Relaxed surfaces of Ag2Mn9Al5 (P4/mmm)

Miller indices refer to the conventional cell with roughly a = 3.9 Å, c = 14.8 Å. A slab's termination, or an adsorbate's site, needn't be the most stable one. Unless it was free, the lattice is the bulk crystal's, which may come from another functional.

A (001) slab (4 Ag, 10 Al and 18 Mn atoms, net moment 0.7 μB), relaxed in r2SCAN with the first 20 atoms held:
32
Lattice="3.9718 0 0 0 3.9718 0 0 0 42.0982" pbc="T T F"
Mn 1.986 0 12.872
Mn 0 1.986 12.872
Al 0 0 14.64
Mn 1.986 1.986 14.64
Mn 1.986 0 16.408
Mn 0 1.986 16.408
Al 0 0 18.151
Al 1.986 1.986 18.15
Mn 1.986 0 20.018
Mn 0 1.986 20.018
Ag 0 0 22.08
Ag 1.986 1.986 22.08
Mn 1.986 0 24.142
Mn 0 1.986 24.142
Al 0 0 26.009
Al 1.986 1.986 26.01
Mn 1.986 0 27.752
Mn 0 1.986 27.752
Al 0 0 29.52
Mn 1.986 1.986 29.52
Ag 0 0 7.349
Ag 1.986 1.986 7.344
Mn 1.986 0 9.34
Mn 0 1.986 9.34
Al 0 0 11.125
Al 1.986 1.986 11.127
Mn 1.986 0 31.288
Mn 0 1.986 31.288
Al 0 0 33.031
Al 1.986 1.986 33.023
Mn 1.986 0 34.79
Mn 0 1.986 34.79
